Relaxed structures: R-3m RbNdO2(0001) on P63mc ZnO(0001)A

6 cells of RbNdO2(0001) on 8 of ZnO(0001)A, with [1-100] along [11-20]; the film is strained by +2.7% and +2.7% in the plane and −2.1% along its normal. The learned potential PET-MAD placed the film on the substrate, for up to three pairs of terminations. DFT then relaxed up to 6 Å on each side of the interface, with the rest of the substrate held and the rest of the film rigid, and the same atoms of each slab alone.

The interface (18 Nd, 108 O, 18 Rb and 72 Zn atoms), relaxed in r2SCAN+rVV10:
216
Lattice="6.4641 0 0 0 11.1961 0 0 0 56" pbc="T T F"
Zn 4.852 2.805 6.522
Zn 1.62 8.403 6.522
O 1.618 0.936 7.438
O 4.848 1.049 7.354
O 3.323 3.683 7.358
O 6.37 3.686 7.356
O 4.85 6.534 7.438
O 1.616 6.647 7.354
O 0.091 9.281 7.358
O 3.138 9.284 7.356
Zn 1.617 4.669 7.759
Zn 4.849 10.267 7.759
Zn 0.112 1.801 8.13
Zn 3.119 1.805 8.129
Zn 4.846 4.797 8.133
Zn 3.344 7.399 8.13
Zn 6.351 7.403 8.129
Zn 1.614 10.395 8.133
O 1.617 4.664 9.834
O 4.849 10.262 9.834
O 3.227 1.868 10.076
O 6.459 1.868 10.075
O 4.847 4.663 10.077
O 3.227 7.466 10.075
O 6.46 7.466 10.076
O 1.615 10.261 10.077
Zn 4.846 0.889 10.624
Zn 0.038 3.752 10.626
Zn 3.193 3.752 10.626
Zn 1.614 6.487 10.624
Zn 3.27 9.35 10.626
Zn 6.425 9.35 10.626
Zn 1.614 0.933 10.668
Zn 4.846 6.531 10.668
O 1.616 0.933 12.61
O 4.848 0.933 12.61
O 0 3.732 12.61
O 3.232 3.732 12.61
O 1.616 6.531 12.61
O 4.848 6.531 12.61
O 0 9.33 12.61
O 3.232 9.33 12.61
Zn 0 1.866 13.236
Zn 3.232 1.866 13.236
Zn 1.616 4.665 13.236
Zn 4.848 4.665 13.236
Zn 0 7.464 13.236
Zn 3.232 7.464 13.236
Zn 1.616 10.263 13.236
Zn 4.848 10.263 13.236
O 0 1.866 15.211
O 3.232 1.866 15.211
O 1.616 4.665 15.211
O 4.848 4.665 15.211
O 0 7.464 15.211
O 3.232 7.464 15.211
O 1.616 10.263 15.211
O 4.848 10.263 15.211
Zn 1.616 0.933 15.837
Zn 4.848 0.933 15.837
Zn 0 3.732 15.837
Zn 3.232 3.732 15.837
Zn 1.616 6.531 15.837
Zn 4.848 6.531 15.837
Zn 0 9.33 15.837
Zn 3.232 9.33 15.837
O 1.616 0.933 17.812
O 4.848 0.933 17.812
O 0 3.732 17.812
O 3.232 3.732 17.812
O 1.616 6.531 17.812
O 4.848 6.531 17.812
O 0 9.33 17.812
O 3.232 9.33 17.812
Zn 0 1.866 18.438
Zn 3.232 1.866 18.438
Zn 1.616 4.665 18.438
Zn 4.848 4.665 18.438
Zn 0 7.464 18.438
Zn 3.232 7.464 18.438
Zn 1.616 10.263 18.438
Zn 4.848 10.263 18.438
O 0 1.866 20.413
O 3.232 1.866 20.413
O 1.616 4.665 20.413
O 4.848 4.665 20.413
O 0 7.464 20.413
O 3.232 7.464 20.413
O 1.616 10.263 20.413
O 4.848 10.263 20.413
Zn 1.616 0.933 21.038
Zn 4.848 0.933 21.038
Zn 0 3.732 21.038
Zn 3.232 3.732 21.038
Zn 1.616 6.531 21.038
Zn 4.848 6.531 21.038
Zn 0 9.33 21.038
Zn 3.232 9.33 21.038
O 1.616 0.933 23.014
O 4.848 0.933 23.014
O 0 3.732 23.014
O 3.232 3.732 23.014
O 1.616 6.531 23.014
O 4.848 6.531 23.014
O 0 9.33 23.014
O 3.232 9.33 23.014
Zn 0 1.866 23.639
Zn 3.232 1.866 23.639
Zn 1.616 4.665 23.639
Zn 4.848 4.665 23.639
Zn 0 7.464 23.639
Zn 3.232 7.464 23.639
Zn 1.616 10.263 23.639
Zn 4.848 10.263 23.639
O 3.245 1.899 25.637
O 6.447 1.885 25.636
O 1.616 4.686 25.592
O 4.858 4.673 25.632
O 3.224 7.45 25.637
O 0.001 7.462 25.637
O 1.632 10.232 25.641
O 4.852 10.245 25.581
Zn 1.617 0.928 26.082
Zn 4.84 0.868 26.23
Zn 4.847 6.536 26.201
Zn 0.041 3.786 26.278
Zn 3.203 3.806 26.276
Zn 1.609 6.502 26.316
Zn 3.297 9.314 26.287
Zn 6.423 9.333 26.276
O 1.618 0.931 28.142
O 4.824 0.89 28.204
O 0.019 3.726 28.246
O 3.25 3.774 28.244
O 6.462 9.36 28.241
O 4.845 6.535 28.289
O 1.585 6.566 28.273
O 3.276 9.306 28.254
Zn 3.278 1.921 28.355
Zn 6.396 1.871 28.365
Zn 1.654 10.198 28.387
Zn 4.883 4.635 28.597
Zn 0.005 7.521 28.592
Zn 3.188 7.462 28.615
Rb 1.621 4.758 30.488
Rb 4.898 10.235 30.499
Rb 1.662 1.027 30.954
O 2.712 2.86 32.521
O 6.055 4.718 32.515
O 2.74 6.572 32.462
O 5.977 8.545 32.52
O 2.789 10.41 32.518
O 6.027 0.96 32.554
Nd 3.865 4.748 33.517
Nd 0.592 6.637 33.531
Nd 3.816 8.44 33.535
Nd 3.89 1.022 33.686
Nd 0.6 2.92 33.705
Nd 0.609 10.302 33.7
O 4.906 6.612 34.732
O 1.706 1.013 34.848
O 4.917 2.896 34.814
O 1.697 4.763 34.788
O 1.701 8.453 34.783
O 4.921 10.338 34.829
Rb 6.002 1.014 36.826
Rb 2.77 2.88 36.826
Rb 6.002 4.747 36.826
Rb 2.77 6.612 36.826
Rb 6.002 8.479 36.826
Rb 2.77 10.345 36.826
O 3.849 1.014 38.873
O 0.616 2.88 38.873
O 3.849 4.747 38.873
O 0.616 6.612 38.873
O 3.849 8.479 38.873
O 0.616 10.345 38.873
Nd 1.694 1.015 40.019
Nd 4.926 2.881 40.019
Nd 1.694 4.747 40.019
Nd 4.926 6.613 40.019
Nd 1.694 8.479 40.019
Nd 4.926 10.345 40.019
O 6.003 1.014 41.164
O 2.771 2.88 41.164
O 6.003 4.746 41.164
O 2.771 6.612 41.164
O 6.003 8.478 41.164
O 2.771 10.344 41.164
Rb 3.848 1.014 43.212
Rb 0.616 2.88 43.212
Rb 3.848 4.747 43.212
Rb 0.616 6.612 43.212
Rb 3.848 8.479 43.212
Rb 0.616 10.345 43.212
O 1.639 1.009 45.179
O 1.639 4.741 45.179
O 1.639 8.473 45.179
O 4.994 2.874 45.259
O 4.994 6.606 45.259
O 4.994 10.338 45.259
Nd 2.781 2.876 46.32
Nd 2.781 6.608 46.32
Nd 2.781 10.34 46.32
Nd 5.99 1.01 46.549
Nd 5.99 4.742 46.549
Nd 5.99 8.474 46.549
O 3.777 1.008 47.482
O 3.777 4.74 47.482
O 3.777 8.472 47.482
O 0.739 2.876 47.67
O 0.739 6.608 47.67
O 0.739 10.34 47.67
Rb 1.898 1.013 49.439
Rb 1.898 4.745 49.439
Rb 1.898 8.477 49.439

The strained slab of R-3m RbNdO2(0001) alone (18 Nd, 36 O and 18 Rb atoms), relaxed in r2SCAN+rVV10:
72
Lattice="6.4641 0 0 0 11.1961 0 0 0 32" pbc="T T F"
Rb 1.697 1.055 6.729
Rb 1.609 4.997 6.689
Rb 4.965 10.084 6.716
O 6.057 0.902 8.412
O 2.686 2.911 8.395
O 2.826 10.417 8.413
O 6.097 4.766 8.532
O 2.731 6.579 8.526
O 5.98 8.535 8.566
Nd 3.889 4.749 9.541
Nd 3.898 1.024 9.628
Nd 0.595 6.653 9.631
Nd 3.82 8.429 9.602
Nd 0.635 2.923 9.667
Nd 0.641 10.336 9.683
O 4.929 2.878 10.746
O 1.742 1.024 10.782
O 1.72 4.723 10.8
O 4.9 6.613 10.773
O 1.72 8.496 10.809
O 4.931 10.388 10.793
Rb 6.019 1.021 12.835
Rb 2.787 2.887 12.835
Rb 6.019 4.753 12.835
Rb 2.787 6.619 12.835
Rb 6.019 8.485 12.835
Rb 2.787 10.351 12.835
O 3.865 1.021 14.881
O 0.633 2.887 14.881
O 3.865 4.753 14.881
O 0.633 6.619 14.881
O 3.865 8.485 14.881
O 0.633 10.351 14.881
Nd 1.71 1.021 16.027
Nd 4.942 2.887 16.027
Nd 1.71 4.753 16.027
Nd 4.942 6.619 16.027
Nd 1.71 8.485 16.027
Nd 4.942 10.351 16.027
O 6.019 1.021 17.173
O 2.787 2.887 17.173
O 6.019 4.753 17.173
O 2.787 6.619 17.173
O 6.019 8.485 17.173
O 2.787 10.351 17.173
Rb 3.864 1.021 19.221
Rb 0.632 2.887 19.221
Rb 3.864 4.753 19.221
Rb 0.632 6.619 19.221
Rb 3.864 8.485 19.221
Rb 0.632 10.351 19.221
O 1.656 1.016 21.188
O 1.656 4.748 21.188
O 1.656 8.48 21.188
O 5.011 2.88 21.268
O 5.011 6.612 21.268
O 5.011 10.345 21.268
Nd 2.798 2.882 22.329
Nd 2.798 6.614 22.329
Nd 2.798 10.346 22.329
Nd 6.007 1.016 22.557
Nd 6.007 4.748 22.557
Nd 6.007 8.48 22.557
O 3.794 1.014 23.491
O 3.794 4.746 23.491
O 3.794 8.478 23.491
O 0.755 2.882 23.679
O 0.755 6.614 23.679
O 0.755 10.347 23.679
Rb 1.915 1.02 25.447
Rb 1.915 4.752 25.447
Rb 1.915 8.484 25.447

The interface (18 Nd, 108 O, 18 Rb and 72 Zn atoms), relaxed in r2SCAN+rVV10:
216
Lattice="6.4641 0 0 0 11.1961 0 0 0 57.6" pbc="T T F"
O 1.612 0.902 6.838
O 6.432 3.749 6.844
O 3.259 3.75 6.842
O 4.845 6.5 6.838
O 0.027 9.348 6.842
O 3.2 9.347 6.844
Zn 4.846 4.667 7.348
Zn 1.614 10.265 7.348
Zn 0.236 2.005 7.42
Zn 2.99 2.005 7.417
Zn 1.613 4.393 7.41
Zn 3.468 7.602 7.42
Zn 6.222 7.603 7.417
Zn 4.845 9.991 7.41
O 3.242 1.861 9.356
O 6.452 1.861 9.36
O 1.615 4.678 9.353
O 4.847 4.666 9.396
O 0.01 7.459 9.356
O 3.22 7.459 9.36
O 1.615 10.264 9.396
O 4.848 10.276 9.353
Zn 1.615 0.912 9.996
Zn 4.846 0.931 9.999
Zn 3.249 3.742 9.994
Zn 6.445 3.743 9.995
Zn 1.614 6.529 9.999
Zn 4.847 6.51 9.996
Zn 0.017 9.341 9.994
Zn 3.213 9.341 9.995
O 1.616 0.933 11.965
O 4.848 0.933 11.965
O 0 3.732 11.965
O 3.232 3.732 11.965
O 1.616 6.531 11.965
O 4.848 6.531 11.965
O 0 9.33 11.965
O 3.232 9.33 11.965
Zn 0 1.866 12.591
Zn 3.232 1.866 12.591
Zn 1.616 4.665 12.591
Zn 4.848 4.665 12.591
Zn 0 7.464 12.591
Zn 3.232 7.464 12.591
Zn 1.616 10.263 12.591
Zn 4.848 10.263 12.591
O 0 1.866 14.566
O 3.232 1.866 14.566
O 1.616 4.665 14.566
O 4.848 4.665 14.566
O 0 7.464 14.566
O 3.232 7.464 14.566
O 1.616 10.263 14.566
O 4.848 10.263 14.566
Zn 1.616 0.933 15.192
Zn 4.848 0.933 15.192
Zn 0 3.732 15.192
Zn 3.232 3.732 15.192
Zn 1.616 6.531 15.192
Zn 4.848 6.531 15.192
Zn 0 9.33 15.192
Zn 3.232 9.33 15.192
O 1.616 0.933 17.167
O 4.848 0.933 17.167
O 0 3.732 17.167
O 3.232 3.732 17.167
O 1.616 6.531 17.167
O 4.848 6.531 17.167
O 0 9.33 17.167
O 3.232 9.33 17.167
Zn 0 1.866 17.793
Zn 3.232 1.866 17.793
Zn 1.616 4.665 17.793
Zn 4.848 4.665 17.793
Zn 0 7.464 17.793
Zn 3.232 7.464 17.793
Zn 1.616 10.263 17.793
Zn 4.848 10.263 17.793
O 0 1.866 19.768
O 3.232 1.866 19.768
O 1.616 4.665 19.768
O 4.848 4.665 19.768
O 0 7.464 19.768
O 3.232 7.464 19.768
O 1.616 10.263 19.768
O 4.848 10.263 19.768
Zn 1.616 0.933 20.394
Zn 4.848 0.933 20.394
Zn 0 3.732 20.394
Zn 3.232 3.732 20.394
Zn 1.616 6.531 20.394
Zn 4.848 6.531 20.394
Zn 0 9.33 20.394
Zn 3.232 9.33 20.394
O 1.616 0.933 22.369
O 4.848 0.933 22.369
O 0 3.732 22.369
O 3.232 3.732 22.369
O 1.616 6.531 22.369
O 4.848 6.531 22.369
O 0 9.33 22.369
O 3.232 9.33 22.369
Zn 0 1.866 22.994
Zn 3.232 1.866 22.994
Zn 1.616 4.665 22.994
Zn 4.848 4.665 22.994
Zn 0 7.464 22.994
Zn 3.232 7.464 22.994
Zn 1.616 10.263 22.994
Zn 4.848 10.263 22.994
O 1.615 4.64 24.939
O 1.615 10.246 24.936
O 0.014 1.834 24.993
O 3.216 1.834 24.993
O 4.846 4.737 24.999
O 0.015 7.43 24.99
O 3.214 7.43 24.99
O 4.847 10.345 24.99
Zn 0 3.72 25.512
Zn 3.229 3.72 25.513
Zn 3.232 9.322 25.495
Zn 6.461 9.322 25.495
Zn 1.614 6.463 25.65
Zn 1.615 0.872 25.653
Zn 4.847 1.021 25.678
Zn 4.847 6.616 25.671
O 3.325 9.332 27.444
O 6.365 9.332 27.444
O 3.318 3.722 27.47
O 6.372 3.722 27.469
O 1.614 0.672 27.619
O 1.613 6.249 27.614
O 4.846 1.091 27.834
Zn 4.846 4.78 27.778
O 4.846 6.684 27.812
Zn 4.846 10.386 27.775
Zn 1.612 4.388 28.23
Zn 1.613 10.006 28.205
Zn 0.172 1.925 28.303
Zn 3.055 1.925 28.303
Zn 0.171 7.528 28.261
Zn 3.055 7.527 28.259
O 1.613 8.384 29.332
O 1.613 2.759 29.412
Rb 1.648 0.533 31.892
Rb 1.658 4.18 31.934
Rb 1.676 7.936 32.006
O 2.78 2.336 33.772
O 2.795 6.061 33.806
O 2.788 9.819 33.786
O 6.206 0.475 33.904
O 6.199 4.208 33.928
O 6.188 7.934 33.953
Nd 3.984 0.473 34.844
Nd 3.985 4.205 34.855
Nd 3.986 7.938 34.868
Nd 0.725 2.338 35.03
Nd 0.727 6.067 35.04
Nd 0.727 9.812 35.027
O 4.99 2.334 36.087
O 4.988 6.066 36.101
O 4.988 9.813 36.091
O 1.856 0.476 36.168
O 1.856 4.199 36.174
O 1.858 7.941 36.174
Rb 6.122 0.473 38.155
Rb 2.89 2.339 38.155
Rb 6.122 4.205 38.155
Rb 2.89 6.071 38.155
Rb 6.122 7.937 38.155
Rb 2.89 9.803 38.155
O 3.968 0.473 40.201
O 0.736 2.339 40.201
O 3.968 4.205 40.201
O 0.736 6.071 40.201
O 3.968 7.937 40.201
O 0.736 9.803 40.201
Nd 1.813 0.473 41.347
Nd 5.045 2.339 41.347
Nd 1.813 4.205 41.347
Nd 5.045 6.071 41.347
Nd 1.813 7.937 41.347
Nd 5.045 9.803 41.347
O 6.122 0.472 42.493
O 2.89 2.338 42.493
O 6.122 4.204 42.493
O 2.89 6.07 42.493
O 6.122 7.936 42.493
O 2.89 9.802 42.493
Rb 3.967 0.473 44.54
Rb 0.735 2.339 44.54
Rb 3.967 4.205 44.54
Rb 0.735 6.071 44.54
Rb 3.967 7.937 44.54
Rb 0.735 9.803 44.54
O 1.759 0.467 46.508
O 1.759 4.199 46.508
O 1.759 7.931 46.508
O 5.114 2.332 46.588
O 5.114 6.064 46.588
O 5.114 9.796 46.588
Nd 2.901 2.334 47.649
Nd 2.901 6.066 47.649
Nd 2.901 9.798 47.649
Nd 6.11 0.468 47.877
Nd 6.11 4.2 47.877
Nd 6.11 7.932 47.877
O 3.897 0.466 48.81
O 3.897 4.198 48.81
O 3.897 7.93 48.81
O 0.858 2.334 48.999
O 0.858 6.066 48.999
O 0.858 9.798 48.999
Rb 2.018 0.471 50.767
Rb 2.018 4.203 50.767
Rb 2.018 7.935 50.767
